Relaxed point defects in Ti5N4Au (P63/mmc)

Each is one defect in a periodic cell, named by the atoms that it adds and removes. Nearby atoms may have rearranged, and its site needn't be the most stable one. Unless it was free, the lattice is the bulk crystal's, which may come from another functional.

One N vacancy (Au18N71Ti90), relaxed in r2SCAN:
179
Lattice="-9.0131 0 0 4.5065 -7.8056 0 0 0 28.1795" pbc="T T T"
Ti -1.516 -7.798 0.009
Ti 1.516 -7.798 0.009
Ti 0 -5.215 0.017
Ti -7.501 -2.596 0.017
Ti -4.507 -2.617 0.009
Ti -1.512 -2.596 0.017
N -1.513 -6.071 1.211
N 1.513 -6.071 1.211
N -6.003 -3.479 1.211
N -3.01 -3.479 1.211
N 0 -3.469 1.206
N -7.516 -0.858 1.211
N -4.507 -0.867 1.207
N -1.497 -0.858 1.211
Ti 0 -6.927 2.436
Ti -1.512 -4.342 2.439
Ti 1.512 -4.342 2.439
Ti -6.019 -1.74 2.436
Ti -2.994 -1.74 2.436
Ti 0 -1.724 2.439
Ti -2.955 -6.967 2.485
Ti 2.955 -6.967 2.485
Ti -4.507 -4.279 2.485
N -1.505 -7.804 3.684
N 1.505 -7.804 3.684
N -3.002 -5.202 3.673
N 0 -5.202 3.69
N 3.002 -5.202 3.673
N -4.507 -2.605 3.684
N -1.501 -2.602 3.69
N 1.501 -2.602 3.69
N 0 -0.003 3.673
Ti -4.507 -6.071 4.748
Ti -1.506 -6.063 4.8
Ti 1.506 -6.063 4.8
Ti -6.014 -3.476 4.8
Ti -2.999 -3.476 4.8
Ti 0 -3.469 4.775
Ti -7.52 -0.868 4.8
Ti -4.507 -0.867 4.779
Ti -1.493 -0.868 4.8
Au -3.012 -6.934 7.04
Au 0 -6.942 7.041
Au 3.012 -6.934 7.04
Au -4.507 -4.345 7.04
Au -6.005 -1.733 7.041
Au -3.008 -1.733 7.041
Au -1.497 -4.333 7.051
Au 1.497 -4.333 7.051
Au 0 -1.741 7.051
Ti -4.507 -6.071 9.302
Ti -1.503 -6.071 9.299
Ti 1.503 -6.071 9.299
Ti -6.008 -3.469 9.299
Ti -3.005 -3.469 9.299
Ti 0 -3.469 9.303
Ti -7.511 -0.867 9.299
Ti -4.507 -0.867 9.298
Ti -1.502 -0.867 9.299
N -3.004 -5.203 10.404
N 0 -5.204 10.404
N 3.004 -5.203 10.404
N -4.507 -2.602 10.403
N -1.503 -2.602 10.404
N 1.503 -2.602 10.404
N -6.009 0 10.403
N -3.004 0 10.403
N 0 -0.001 10.404
Ti -3.005 -6.938 11.641
Ti 0 -6.939 11.641
Ti 3.005 -6.938 11.641
Ti -4.507 -4.337 11.641
Ti -1.502 -4.337 11.642
Ti 1.502 -4.337 11.642
Ti -6.009 -1.734 11.641
Ti -3.005 -1.734 11.641
Ti 0 -1.734 11.642
N -4.507 -6.071 12.879
N -1.502 -6.071 12.879
N 1.502 -6.071 12.879
N -6.009 -3.469 12.879
N -3.004 -3.469 12.879
N 0 -3.469 12.879
N -7.511 -0.867 12.879
N -4.507 -0.867 12.877
N -1.502 -0.867 12.879
Ti -3.004 -5.204 14.089
Ti 0 -5.203 14.09
Ti 3.004 -5.204 14.089
Ti -4.507 -2.6 14.089
Ti -1.501 -2.602 14.09
Ti 1.501 -2.602 14.09
Ti -6.007 -0.001 14.089
Ti -3.006 -0.001 14.089
Ti 0 0 14.089
N -3.005 -6.938 15.298
N 0 -6.939 15.299
N 3.005 -6.938 15.298
N -4.507 -4.337 15.298
N -1.503 -4.337 15.298
N 1.503 -4.337 15.298
N -6.008 -1.734 15.299
N -3.005 -1.734 15.299
N 0 -1.734 15.298
Ti -4.507 -6.071 16.538
Ti -1.502 -6.071 16.535
Ti 1.502 -6.071 16.535
Ti -6.009 -3.468 16.535
Ti -3.005 -3.468 16.535
Ti 0 -3.469 16.535
Ti -7.51 -0.867 16.535
Ti -4.507 -0.867 16.538
Ti -1.503 -0.867 16.535
N -3.005 -5.204 17.775
N 0 -5.204 17.775
N 3.005 -5.204 17.775
N -4.507 -2.602 17.775
N -1.502 -2.602 17.775
N 1.502 -2.602 17.775
N -6.008 0 17.775
N -3.005 0 17.775
N 0 0 17.775
Ti -3.004 -6.939 18.878
Ti 0 -6.939 18.879
Ti 3.004 -6.939 18.878
Ti -4.507 -4.336 18.878
Ti -1.502 -4.337 18.876
Ti 1.502 -4.337 18.876
Ti -6.008 -1.734 18.879
Ti -3.005 -1.734 18.879
Ti 0 -1.734 18.876
Au -4.507 -6.071 21.135
Au -1.503 -6.072 21.135
Au 1.503 -6.072 21.135
Au -6.008 -3.469 21.135
Au -3.005 -3.469 21.135
Au 0 -3.469 21.129
Au -7.51 -0.866 21.135
Au -4.507 -0.867 21.137
Au -1.503 -0.866 21.135
Ti -3.005 -6.938 23.397
Ti 0 -6.935 23.395
Ti 3.005 -6.938 23.397
Ti -4.507 -4.337 23.397
Ti -1.502 -4.336 23.385
Ti 1.502 -4.336 23.385
Ti -6.012 -1.736 23.395
Ti -3.001 -1.736 23.395
Ti 0 -1.735 23.385
N -3.005 -5.204 24.496
N 0 -5.203 24.504
N 3.005 -5.204 24.496
N -4.507 -2.598 24.496
N -1.502 -2.602 24.504
N 1.502 -2.602 24.504
N -6.005 -0.002 24.496
N -3.008 -0.002 24.496
N 0 0.001 24.496
Ti -4.507 -6.071 25.739
Ti -1.507 -6.076 25.732
Ti 1.507 -6.076 25.732
Ti -6.002 -3.471 25.732
Ti -3.011 -3.471 25.732
Ti 0 -3.469 25.721
Ti -7.509 -0.861 25.732
Ti -4.507 -0.867 25.737
Ti -1.504 -0.861 25.732
N -3.008 -6.936 26.979
N 0 -6.938 26.975
N 3.008 -6.936 26.979
N -4.507 -4.341 26.979
N -1.498 -4.334 26.968
N 1.498 -4.334 26.968
N -6.009 -1.735 26.975
N -3.004 -1.735 26.975
N 0 -1.74 26.968
Ti -2.958 -5.177 28.146
Ti 2.958 -5.177 28.146
Ti 0 -0.054 28.146
